Relaxed crystal structures

TiCuB (Pnma), relaxed in r2SCAN:
{"group": "Pnma", "cell": {"a": 5.798, "b": 3.316, "c": 6.708}, "sites": [["Ti", "4c", 0.0305, 0.25, 0.677], ["Cu", "4c", 0.1434, 0.25, 0.0555], ["B", "4c", 0.748, 0.25, 0.129]]}

VCuB (Pnma), no spin, relaxed in r2SCAN:
{"group": "Pnma", "cell": {"a": 5.655, "b": 3.18, "c": 6.547}, "sites": [["V", "4c", 0.0281, 0.25, 0.6635], ["Cu", "4c", 0.145, 0.25, 0.0592], ["B", "4c", 0.7595, 0.25, 0.1359]]}

ScCuC (Pnma), relaxed in r2SCAN:
{"group": "Pnma", "cell": {"a": 5.975, "b": 3.376, "c": 6.763}, "sites": [["Sc", "4c", 0.0355, 0.25, 0.6802], ["Cu", "4c", 0.1458, 0.25, 0.0518], ["C", "4c", 0.7329, 0.25, 0.1279]]}

VCuAl (Imma), relaxed in r2SCAN:
{"group": "Imma", "cell": {"a": 4.727, "b": 4.975, "c": 6.709}, "sites": [["V", "4e", 0, 0.25, 0.1308], ["Al", "4b", 0, 0, 0.5], ["Cu", "4d", 0.25, 0.25, 0.75]]}
